Relaxed structures from a DFT study of the reaction O-Zr(NEtMe)3* + H2O → O-Zr(NEtMe)2(OH)* + HNEtMe (co-reactant's ligand exchange; following O-H* + Zr(NEtMe)4 → O-Zr(NEtMe)3* + HNEtMe; the grafted Zr is bonded to two O of the surface) on hydroxylated monoclinic ZrO2(-111), with 4.5 bridging OH per nm²

They can include metastable forms and reference structures, such as a clean host or a free molecule. Learned potentials proposed many of the starting structures, and made any amorphous part.

A slab (C6H28N2O79Zr37), relaxed in r2SCAN+rVV10 with the first 45 atoms held:
152
Lattice="11.9703 0 0 -4.9808 11.1149 0 0 0 30" pbc="T T F"
H 0.136 2.003 6.001
H 6.455 5.707 6.001
H 0.808 9.414 6
H 7.439 2.711 6.131
H 1.79 6.416 6.131
H -3.862 10.115 6.135
O -0.314 2.757 6.399
O 6.005 6.461 6.4
O 0.357 10.167 6.4
O 7.946 3.331 6.665
O 2.297 7.037 6.664
O -3.355 10.739 6.665
O 10.665 0.424 7.316
O 5.014 4.129 7.315
O -0.636 7.834 7.316
O 4.149 0.677 7.63
O 8.146 0.699 7.563
Zr 9.684 2.355 7.648
O -1.501 4.382 7.631
O 2.496 4.404 7.561
Zr 4.033 6.059 7.648
O -3.155 8.109 7.562
O 4.819 8.087 7.63
Zr -1.617 9.764 7.648
Zr 3.741 2.632 8.046
Zr -1.91 6.337 8.046
Zr 4.411 10.042 8.046
Zr 6.226 0.108 8.101
Zr 0.575 3.813 8.1
Zr 6.894 7.518 8.101
O 1.751 2.014 8.175
O 8.07 5.719 8.178
O 2.42 9.424 8.178
Zr 0.501 0.4 8.405
Zr 6.821 4.106 8.405
Zr 1.17 7.811 8.405
O 5.89 2.14 8.743
O 0.24 5.845 8.743
O 6.559 9.55 8.743
O -0.659 2.231 9.026
O 5.661 5.936 9.027
O 0.01 9.641 9.027
O 8.57 3.07 9.241
O 2.919 6.775 9.241
O -2.731 10.48 9.241
O 3.79 2.991 9.993
O -1.851 6.726 9.992
O 4.463 10.421 9.978
O 6.672 0.2 10.31
O 1.036 3.886 10.331
O 7.358 7.594 10.315
O 0.251 0.316 10.543
O 6.565 4.023 10.543
O 0.91 7.726 10.546
Zr 5.557 2.031 10.842
Zr 6.235 9.435 10.84
Zr -0.101 5.746 10.872
O -1.401 4.168 11.019
O 4.922 7.878 11.035
O 4.243 0.462 11.067
Zr -0.279 2.331 11.164
Zr 6.044 6.043 11.167
Zr 2.97 7.256 11.248
Zr 0.397 9.747 11.173
Zr 8.621 3.565 11.253
Zr -2.681 10.942 11.287
O 9.733 1.743 11.391
O 4.081 5.425 11.393
O -1.547 9.137 11.449
Zr 8.427 0.173 11.563
Zr 2.772 3.86 11.589
Zr -2.85 7.555 11.602
O 1.785 1.837 11.921
O 8.109 5.589 11.897
O 2.462 9.288 11.855
O 7.295 2.001 12.106
O 1.657 5.699 12.107
O -4.002 9.391 12.089
O 4.559 2.913 12.441
O 5.227 10.381 12.399
O -1.105 6.579 12.47
O -0.238 2.775 13.197
O 6.068 6.437 13.188
O 0.466 10.228 13.203
O 8.97 3.646 13.384
O 3.344 7.366 13.382
O -2.373 11.019 13.54
O 8.094 0.045 13.666
O 2.428 3.748 13.686
O -3.146 7.473 13.726
Zr 7.824 5.488 14.031
Zr 2.206 9.173 13.995
Zr 1.496 1.756 14.05
O 0.916 7.588 14.201
Zr 7.798 2.094 14.305
Zr 2.092 5.787 14.306
Zr 4.592 3.289 14.374
O 6.596 3.89 14.353
Zr -3.66 9.424 14.366
Zr 5.222 10.655 14.352
O 0.259 0.146 14.502
Zr -1.038 6.967 14.494
O 6.334 8.828 14.465
O 5.853 1.503 14.823
O 9.825 1.523 14.768
Zr -1.363 3.532 14.776
O 0.18 5.183 14.826
O 4.164 5.218 14.808
Zr 4.943 7.251 14.766
Zr -0.556 11.065 14.806
O -1.482 9.07 15.032
O 3.323 1.776 15.09
O -2.335 5.419 15.087
O 3.957 9.194 15.155
O 6.741 6.408 15.749
O 1.165 9.961 15.723
O 0.382 2.619 15.777
O 8.673 3.116 16.046
O 2.937 6.845 16.01
H 7.245 7.139 16.147
H 0.891 3.298 16.231
H 1.727 10.494 16.293
H 8.215 3.874 16.426
H 2.456 7.588 16.394
O -3.725 9.02 16.407
O -0.853 7.209 16.724
H 1.848 0.576 16.994
H 6.2 1.367 17.246
H -0.89 6.405 17.248
Zr -1.974 8.926 17.163
N -1.141 10.956 17.19
C 2.723 0.697 17.636
H 2.983 1.759 17.612
H 0.606 10.155 18.045
C 5.728 1.181 18.212
C -0.066 11.006 18.205
H 5.097 2.043 18.439
H 2.426 0.439 18.664
H 7.66 6.629 18.894
H 6.507 1.134 18.977
N -2.228 8.447 19.168
H 7.761 9.091 19.183
H -0.514 10.861 19.199
H -0.22 7.978 19.555
C -3.552 8.45 19.781
C 7.779 7.067 19.888
C -1.2 7.917 20.039
H -1.362 6.863 20.306
H 6.792 7.132 20.35
H 8.383 6.387 20.492
H -3.494 8.909 20.781
H -1.136 8.483 20.981

A slab (C6H28N2O79Zr37), relaxed in r2SCAN+rVV10 with the first 45 atoms held:
152
Lattice="11.9703 0 0 -4.9808 11.1149 0 0 0 30" pbc="T T F"
H 0.136 2.003 6.001
H 6.455 5.707 6.001
H 0.808 9.414 6
H 7.439 2.711 6.131
H 1.79 6.416 6.131
H -3.862 10.115 6.135
O -0.314 2.757 6.399
O 6.005 6.461 6.4
O 0.357 10.167 6.4
O 7.946 3.331 6.665
O 2.297 7.037 6.664
O -3.355 10.739 6.665
O 10.665 0.424 7.316
O 5.014 4.129 7.315
O -0.636 7.834 7.316
O 4.149 0.677 7.63
O 8.146 0.699 7.563
Zr 9.684 2.355 7.648
O -1.501 4.382 7.631
O 2.496 4.404 7.561
Zr 4.033 6.059 7.648
O -3.155 8.109 7.562
O 4.819 8.087 7.63
Zr -1.617 9.764 7.648
Zr 3.741 2.632 8.046
Zr -1.91 6.337 8.046
Zr 4.411 10.042 8.046
Zr 6.226 0.108 8.101
Zr 0.575 3.813 8.1
Zr 6.894 7.518 8.101
O 1.751 2.014 8.175
O 8.07 5.719 8.178
O 2.42 9.424 8.178
Zr 0.501 0.4 8.405
Zr 6.821 4.106 8.405
Zr 1.17 7.811 8.405
O 5.89 2.14 8.743
O 0.24 5.845 8.743
O 6.559 9.55 8.743
O -0.659 2.231 9.026
O 5.661 5.936 9.027
O 0.01 9.641 9.027
O 8.57 3.07 9.241
O 2.919 6.775 9.241
O -2.731 10.48 9.241
O 3.786 2.99 9.994
O -1.849 6.721 9.998
O 4.464 10.419 9.977
O 6.67 0.197 10.305
O 1.034 3.89 10.339
O 7.36 7.596 10.318
O 0.251 0.316 10.541
O 6.563 4.021 10.544
O 0.912 7.724 10.545
Zr 5.555 2.029 10.841
Zr 6.236 9.435 10.84
Zr -0.107 5.751 10.886
O -1.401 4.17 11.03
O 4.922 7.878 11.035
O 4.245 0.461 11.07
Zr -0.28 2.332 11.167
Zr 6.045 6.043 11.161
Zr 2.972 7.255 11.248
Zr 0.4 9.742 11.16
Zr 8.62 3.559 11.253
Zr -2.682 10.945 11.284
O 9.733 1.74 11.387
O 4.078 5.423 11.39
O -1.548 9.141 11.439
Zr 8.426 0.172 11.56
Zr 2.769 3.86 11.594
Zr -2.841 7.557 11.611
O 1.779 1.836 11.928
O 8.114 5.586 11.89
O 2.465 9.286 11.853
O 7.289 1.993 12.101
O 1.654 5.705 12.127
O -3.999 9.395 12.09
O 4.546 2.9 12.444
O 5.227 10.383 12.396
O -1.085 6.603 12.494
O -0.243 2.779 13.204
O 6.065 6.43 13.176
O 0.466 10.197 13.191
O 8.957 3.624 13.379
O 3.331 7.37 13.385
O -2.367 11.019 13.538
O 8.094 0.046 13.662
O 2.417 3.744 13.691
O -3.155 7.476 13.724
Zr 7.814 5.476 14.012
Zr 2.214 9.176 13.999
Zr 1.493 1.757 14.065
Zr 7.791 2.091 14.31
Zr 2.1 5.789 14.316
O 0.927 7.591 14.317
Zr 5.221 10.659 14.35
Zr 4.581 3.281 14.376
O 6.587 3.884 14.353
O 6.334 8.829 14.446
Zr -3.667 9.416 14.357
O 0.259 0.142 14.494
Zr -1.05 6.969 14.551
O 5.837 1.502 14.811
O 9.821 1.521 14.778
Zr -1.363 3.528 14.782
O 4.166 5.21 14.776
Zr 4.953 7.249 14.761
Zr -0.555 11.058 14.759
O 0.191 5.19 14.874
O -2.339 5.41 15.02
O 3.303 1.784 15.13
O -1.478 9.054 15.058
O 3.964 9.197 15.153
O 6.75 6.405 15.737
O 1.178 9.993 15.706
O 0.375 2.611 15.782
O 8.664 3.123 16.042
O 3.06 6.849 16.018
H 7.252 7.146 16.123
H 0.871 3.298 16.24
H 1.65 10.544 16.336
H 8.195 3.875 16.421
H 2.65 7.632 16.399
O -3.767 8.958 16.399
O -1.112 10.919 16.893
N -1.09 7.072 17.041
H 0.684 8.21 17.001
H 3.482 0.622 17.219
Zr -2.046 9.035 17.193
H -1.154 4.99 17.344
H 9.266 5.81 17.401
H 0.936 6.499 17.362
C 0.265 7.35 17.537
C -1.662 5.899 17.716
H 0.288 7.567 18.613
C -1.589 5.89 19.24
H 7.598 8.686 19.208
N -2.375 9.314 19.222
H -0.371 9.776 19.538
H -2.177 5.053 19.62
H -0.569 5.764 19.605
H -1.991 6.816 19.657
H 3.31 0.775 19.909
C -3.637 9.097 19.903
C -1.313 9.763 20.105
H -4.063 10.019 20.318
C 3.451 0.037 20.702
H -3.526 8.384 20.736
H -1.168 9.036 20.922
H 2.574 0.063 21.349
H 4.314 0.337 21.3

A slab (C6H28N2O79Zr37), relaxed in r2SCAN+rVV10 with the first 45 atoms held:
152
Lattice="11.9703 0 0 -4.9808 11.1149 0 0 0 30" pbc="T T F"
H 0.136 2.003 6.001
H 6.455 5.707 6.001
H 0.808 9.414 6
H 7.439 2.71 6.131
H 1.79 6.416 6.131
H -3.862 10.115 6.135
O -0.314 2.757 6.399
O 6.005 6.461 6.4
O 0.357 10.167 6.4
O 7.946 3.331 6.665
O 2.297 7.037 6.664
O -3.355 10.739 6.665
O 10.665 0.424 7.316
O 5.014 4.129 7.315
O -0.636 7.834 7.316
O 4.15 0.677 7.63
O 8.146 0.699 7.563
Zr 9.684 2.355 7.648
O -1.501 4.382 7.631
O 2.496 4.404 7.561
Zr 4.033 6.059 7.648
O -3.154 8.109 7.562
O 4.819 8.087 7.63
Zr -1.617 9.764 7.648
Zr 3.741 2.632 8.046
Zr -1.91 6.337 8.046
Zr 4.411 10.042 8.046
Zr 6.226 0.108 8.101
Zr 0.575 3.813 8.1
Zr 6.894 7.518 8.101
O 1.75 2.014 8.175
O 8.07 5.719 8.178
O 2.42 9.424 8.178
Zr 0.501 0.4 8.405
Zr 6.821 4.106 8.405
Zr 1.17 7.811 8.405
O 5.89 2.14 8.743
O 0.24 5.845 8.743
O 6.559 9.55 8.743
O -0.659 2.231 9.026
O 5.661 5.936 9.027
O 0.01 9.641 9.027
O 8.57 3.07 9.241
O 2.919 6.775 9.241
O -2.731 10.48 9.24
O 3.789 2.989 9.994
O -1.852 6.727 9.99
O 4.463 10.419 9.979
O 6.672 0.2 10.312
O 1.036 3.885 10.33
O 7.357 7.594 10.315
O 0.252 0.316 10.542
O 6.565 4.022 10.544
O 0.91 7.725 10.547
Zr 5.557 2.031 10.843
Zr 6.235 9.435 10.839
Zr -0.101 5.745 10.871
O -1.401 4.169 11.02
O 4.922 7.878 11.041
O 4.244 0.462 11.073
Zr -0.279 2.331 11.162
Zr 6.043 6.042 11.167
Zr 2.969 7.253 11.25
Zr 0.397 9.747 11.172
Zr 8.621 3.564 11.252
Zr -2.683 10.942 11.288
O 9.732 1.744 11.39
O 4.081 5.424 11.389
O -1.549 9.14 11.448
Zr 8.427 0.173 11.565
Zr 2.773 3.86 11.59
Zr -2.853 7.558 11.599
O 1.785 1.837 11.924
O 8.107 5.588 11.898
O 2.463 9.286 11.857
O 7.297 2 12.108
O 1.657 5.696 12.11
O -4.005 9.394 12.092
O 4.562 2.918 12.443
O 5.238 10.39 12.4
O -1.107 6.587 12.461
O -0.232 2.776 13.19
O 6.064 6.433 13.188
O 0.463 10.216 13.204
O 8.971 3.643 13.386
O 3.336 7.359 13.385
O -2.393 11.02 13.543
O 8.096 0.04 13.667
O 2.426 3.74 13.688
O -3.147 7.475 13.721
Zr 7.818 5.488 14.032
Zr 2.201 9.166 13.997
Zr 1.5 1.768 14.055
O 0.915 7.581 14.217
Zr 7.806 2.089 14.311
Zr 2.082 5.775 14.319
Zr 4.596 3.286 14.377
O 6.601 3.885 14.365
Zr -3.658 9.419 14.379
Zr 5.222 10.646 14.353
Zr -1.048 6.968 14.482
O 6.337 8.825 14.467
O 0.267 0.142 14.587
O 5.861 1.494 14.818
O 9.829 1.511 14.783
Zr -1.359 3.555 14.763
O 0.155 5.168 14.765
O 4.164 5.214 14.803
Zr 4.937 7.244 14.767
Zr -0.557 11.06 14.804
O -1.483 9.073 15.036
O 3.332 1.768 15.08
O -2.35 5.433 15.089
O 3.957 9.19 15.155
O 6.734 6.407 15.749
O 1.164 9.96 15.73
O 0.332 2.607 15.785
O 8.689 3.118 16.049
O 2.943 6.842 16.011
H 7.244 7.135 16.145
H 0.029 1.812 16.241
H 1.728 10.509 16.282
H 8.231 3.879 16.426
H 2.466 7.587 16.395
O -3.706 8.976 16.419
O -0.844 7.194 16.71
H 1.802 0.431 16.958
H 6.088 1.541 17.215
H -0.835 6.385 17.227
Zr -1.956 8.902 17.18
N -1.15 10.956 17.177
H 2.852 1.725 17.499
C 2.668 0.653 17.588
H 0.65 10.321 18.053
C 4.894 0.003 18.19
C 5.6 1.355 18.173
H 4.899 2.172 18.354
H 2.391 0.43 18.629
H 7.202 8.086 18.817
H 6.357 1.392 18.959
H 0.021 8.157 19.13
H 7.475 9.798 19.132
N -2.06 8.513 19.226
H -0.527 10.961 19.185
C 7.476 8.806 19.591
C -0.804 8.139 19.851
C -3.141 8.478 20.193
H -0.844 7.122 20.271
H 6.705 8.789 20.363
H -3.185 7.483 20.666
H -0.534 8.819 20.673
H -2.922 9.185 21.012

A slab (C6H28N2O79Zr37), relaxed in r2SCAN+rVV10 with the first 45 atoms held:
152
Lattice="11.9703 0 0 -4.9808 11.1149 0 0 0 30" pbc="T T F"
H 0.136 2.003 6.001
H 6.455 5.707 6.001
H 0.808 9.414 6
H 7.439 2.711 6.131
H 1.79 6.416 6.131
H -3.862 10.115 6.135
O -0.314 2.757 6.399
O 6.005 6.461 6.4
O 0.357 10.167 6.4
O 7.946 3.331 6.665
O 2.297 7.037 6.664
O -3.355 10.739 6.665
O 10.665 0.424 7.316
O 5.014 4.129 7.315
O -0.636 7.834 7.316
O 4.149 0.677 7.63
O 8.146 0.699 7.563
Zr 9.684 2.355 7.648
O -1.501 4.382 7.631
O 2.496 4.404 7.561
Zr 4.033 6.059 7.648
O -3.155 8.109 7.562
O 4.819 8.087 7.63
Zr -1.617 9.764 7.648
Zr 3.741 2.632 8.046
Zr -1.91 6.337 8.046
Zr 4.411 10.042 8.046
Zr 6.226 0.108 8.101
Zr 0.575 3.813 8.1
Zr 6.894 7.518 8.101
O 1.751 2.014 8.175
O 8.07 5.719 8.178
O 2.42 9.424 8.178
Zr 0.501 0.4 8.405
Zr 6.821 4.106 8.405
Zr 1.17 7.811 8.405
O 5.89 2.14 8.743
O 0.24 5.845 8.743
O 6.559 9.55 8.743
O -0.659 2.231 9.026
O 5.661 5.936 9.027
O 0.01 9.641 9.027
O 8.57 3.07 9.241
O 2.919 6.775 9.241
O -2.731 10.48 9.241
O 3.785 2.986 9.993
O -1.849 6.719 9.998
O 4.462 10.418 9.976
O 6.669 0.197 10.307
O 1.036 3.889 10.34
O 7.358 7.592 10.316
O 0.25 0.316 10.541
O 6.565 4.023 10.543
O 0.913 7.725 10.547
Zr 5.555 2.029 10.838
Zr 6.236 9.434 10.84
Zr -0.105 5.751 10.884
O -1.399 4.17 11.029
O 4.921 7.878 11.038
O 4.246 0.46 11.082
Zr -0.279 2.33 11.166
Zr 6.045 6.042 11.16
Zr 2.971 7.255 11.246
Zr 0.397 9.746 11.173
Zr 8.622 3.562 11.251
Zr -2.683 10.936 11.287
O 9.733 1.742 11.384
O 4.076 5.425 11.385
O -1.549 9.137 11.434
Zr 8.427 0.174 11.557
Zr 2.771 3.86 11.593
Zr -2.843 7.557 11.611
O 1.784 1.827 11.929
O 8.116 5.587 11.892
O 2.459 9.289 11.857
O 7.292 1.996 12.098
O 1.656 5.705 12.128
O -4.001 9.39 12.083
O 4.556 2.915 12.434
O 5.226 10.388 12.393
O -1.078 6.606 12.493
O -0.243 2.769 13.2
O 6.065 6.424 13.175
O 0.445 10.18 13.217
O 8.962 3.626 13.376
O 3.328 7.368 13.384
O -2.372 10.99 13.558
O 8.091 0.045 13.66
O 2.417 3.738 13.688
O -3.141 7.48 13.726
Zr 7.814 5.478 14.013
Zr 2.203 9.176 13.995
Zr 1.494 1.744 14.055
Zr 7.797 2.09 14.301
Zr 2.108 5.783 14.311
O 0.932 7.589 14.341
Zr 5.217 10.655 14.348
Zr 4.59 3.274 14.365
O 6.594 3.882 14.356
O 6.322 8.825 14.427
Zr -3.676 9.409 14.375
O 0.252 0.14 14.507
Zr -1.042 6.957 14.546
O 5.846 1.494 14.802
O 9.821 1.52 14.773
Zr -1.361 3.524 14.779
O 4.168 5.203 14.767
Zr 4.952 7.247 14.761
Zr -0.561 11.054 14.824
O 0.191 5.182 14.852
O -2.337 5.408 15.02
O 3.321 1.767 15.086
O -1.473 9.052 15.124
O 3.956 9.198 15.155
O 6.75 6.41 15.733
O 1.204 10.019 15.725
O 0.382 2.608 15.776
O 8.66 3.115 16.043
O 3.075 6.84 16.02
H 7.246 7.152 16.126
H 0.879 3.294 16.234
H 1.765 10.594 16.253
H 8.187 3.865 16.42
H 2.671 7.629 16.395
O -3.782 8.95 16.383
H 1.812 0.49 16.99
N -1.043 7.017 17.028
H 0.696 8.204 16.96
H 6.077 1.54 17.225
Zr -2.048 8.937 17.214
N -1.142 10.957 17.184
H -1.045 4.929 17.258
H 9.358 5.705 17.408
H 0.996 6.517 17.382
H 2.915 1.751 17.491
C 0.298 7.352 17.523
C 2.698 0.686 17.6
C -1.561 5.808 17.685
H 0.661 10.292 18.032
C 5.627 1.322 18.196
C -0.069 11.089 18.193
H 4.941 2.137 18.436
H 2.433 0.485 18.646
H 0.303 7.608 18.592
H 6.416 1.326 18.95
C -1.423 5.736 19.201
O -2.364 8.945 19.153
H -0.503 10.913 19.187
H -0.382 5.659 19.519
H -1.94 4.843 19.556
H -1.867 6.609 19.68
H -2.59 9.006 20.077
